Relaxed structures: I4/m Ti5Te4(110) on P42/mnm GeO2(100)

2 cells of Ti5Te4(110) on 4 of GeO2(100), with [001] along [01-2]; the film is strained by −2.3% and −3.5% in the plane and +2.2% along its normal. The learned potential PET-MAD placed the film on the substrate, for up to three pairs of terminations. DFT then relaxed up to 6 Å on each side of the interface, with the rest of the substrate held and the rest of the film rigid, and the same atoms of each slab alone.

The interface (32 Ge, 64 O, 16 Te and 20 Ti atoms), relaxed in r2SCAN+rVV10:
132
Lattice="5.7505 4.3996 0 -5.7505 4.3996 0 0 0 44.8" pbc="T T F"
O -0.001 1.603 6.585
O -2.876 6.002 6.585
O -0.001 6.002 6.585
O 2.874 6.002 6.585
Ge -1.438 2.125 7.557
Ge 1.437 2.125 7.557
Ge -1.438 6.524 7.557
Ge 1.437 6.524 7.557
O -2.875 3.203 8.327
O 0 3.203 8.327
O 2.875 3.203 8.327
O 0 7.603 8.327
O -4.313 5.323 8.941
O -1.438 5.323 8.941
O 1.437 5.323 8.941
O 4.313 5.323 8.941
Ge 0 0.002 9.755
Ge -2.875 4.402 9.755
Ge 0 4.402 9.755
Ge 2.875 4.402 9.755
O -4.312 3.545 10.6
O -1.437 3.545 10.6
O 1.438 3.545 10.6
O 4.313 3.545 10.6
O 0 1.345 11.107
O -2.875 5.744 11.107
O 0 5.744 11.107
O 2.875 5.744 11.107
Ge -1.438 2.2 11.958
Ge 1.438 2.2 11.958
Ge -1.438 6.599 11.958
Ge 1.438 6.599 11.958
O -2.875 3.055 12.814
O 0 3.055 12.814
O 2.875 3.055 12.814
O 0 7.455 12.814
O -4.313 5.255 13.302
O -1.438 5.255 13.302
O 1.438 5.255 13.302
O 4.313 5.255 13.302
Ge 0 0 14.158
Ge -2.875 4.4 14.158
Ge 0 4.4 14.158
Ge 2.875 4.4 14.158
O -4.313 3.544 15.014
O -1.438 3.544 15.014
O 1.438 3.544 15.014
O 4.313 3.544 15.014
O 0 1.344 15.502
O -2.875 5.744 15.502
O 0 5.744 15.502
O 2.875 5.744 15.502
Ge -1.438 2.2 16.358
Ge 1.438 2.2 16.358
Ge -1.438 6.599 16.358
Ge 1.438 6.599 16.358
O -2.875 3.055 17.213
O 0 3.055 17.213
O 2.875 3.055 17.213
O 0 7.455 17.213
O -4.313 5.255 17.702
O -1.438 5.255 17.702
O 1.438 5.255 17.702
O 4.313 5.255 17.702
Ge 0 0 18.558
Ge -2.875 4.4 18.558
Ge 0 4.4 18.558
Ge 2.875 4.4 18.558
O -1.429 3.526 19.388
O 1.451 3.534 19.431
O -4.317 3.558 19.394
O 4.311 3.561 19.428
O 2.828 5.763 19.843
O 0.042 1.326 19.9
O -0.034 5.749 19.915
O -2.828 5.741 19.971
Ge -1.441 2.14 20.68
Ge 1.399 6.64 20.72
Ge 1.477 2.151 20.808
Ge -1.409 6.665 20.826
O -2.849 3.093 21.491
O 0.018 3.039 21.565
O 0.023 7.513 21.633
O 2.903 3.099 21.71
O 4.237 5.332 22.013
O 1.347 5.366 22.095
O -4.185 5.331 22.244
O -1.398 5.335 22.319
Ge 2.819 4.627 22.815
Ge -2.778 4.185 22.922
Ge -0.005 4.233 22.904
Ge -5.543 4.382 23.248
O -4.041 3.503 23.91
O -1.336 3.483 23.891
O 1.415 3.79 23.899
O 3.187 5.317 24.431
Ti -1.211 1.792 25.599
Ti 2.151 4.314 25.814
Te 1.662 1.539 25.997
Te -1 7.874 26.158
Te -0.527 4.416 26.803
Te 2.262 6.777 26.954
Ti -5.011 4.327 28.076
Ti -2.175 6.319 28.059
Ti 0.913 2.624 28.513
Ti 3.728 4.802 28.465
Ti -1.808 3.203 28.939
Ti 1.012 5.339 28.934
Te -0.54 7.309 30.082
Te -3.394 5.102 30.166
Ti -0.272 1.127 30.83
Ti 2.604 3.327 30.83
Te -0.086 3.837 30.957
Te 2.789 6.036 30.957
Te -5.324 4.623 33.35
Te -2.449 6.823 33.35
Ti 0.612 2.936 33.478
Ti 3.488 5.135 33.478
Te -2.016 3.371 34.157
Te 0.859 5.571 34.157
Ti -3.537 5.269 35.392
Ti -0.662 7.468 35.392
Ti -0.561 1.501 35.761
Ti 2.314 3.701 35.761
Ti -0.465 4.325 36.244
Ti 2.41 6.525 36.244
Te -4.855 4.008 37.496
Te -1.98 6.208 37.496
Ti 1.113 2.285 37.792
Ti 3.989 4.485 37.792
Te -1.524 2.737 38.291
Te 1.352 4.937 38.291

The strained slab of I4/m Ti5Te4(110) alone (16 Te and 20 Ti atoms), relaxed in r2SCAN+rVV10:
36
Lattice="5.7505 4.3996 0 -5.7505 4.3996 0 0 0 25.6" pbc="T T F"
Te -3.852 5.776 6.666
Te -0.976 7.976 6.666
Ti -0.751 1.834 7.173
Ti 2.124 4.034 7.173
Te -0.521 4.496 7.446
Te 2.354 6.696 7.446
Ti -4.884 4.156 8.717
Ti -2.009 6.356 8.717
Ti 0.937 2.606 9.182
Ti 3.812 4.806 9.182
Ti -1.84 3.237 9.549
Ti 1.035 5.436 9.549
Te -3.35 5.131 10.791
Te -0.475 7.331 10.791
Ti -0.231 1.163 11.476
Ti 2.644 3.363 11.476
Te -0.045 3.872 11.603
Te 2.83 6.072 11.603
Te -5.284 4.659 13.996
Te -2.408 6.859 13.996
Ti 0.653 2.971 14.124
Ti 3.528 5.171 14.124
Te -1.975 3.407 14.803
Te 0.9 5.606 14.803
Ti -3.496 5.304 16.038
Ti -0.621 7.504 16.038
Ti -0.52 1.537 16.407
Ti 2.355 3.737 16.407
Ti -0.424 4.361 16.89
Ti 2.451 6.561 16.89
Te -4.814 4.044 18.142
Te -1.939 6.244 18.142
Ti 1.154 2.321 18.438
Ti 4.029 4.521 18.438
Te -1.483 2.773 18.937
Te 1.392 4.973 18.937
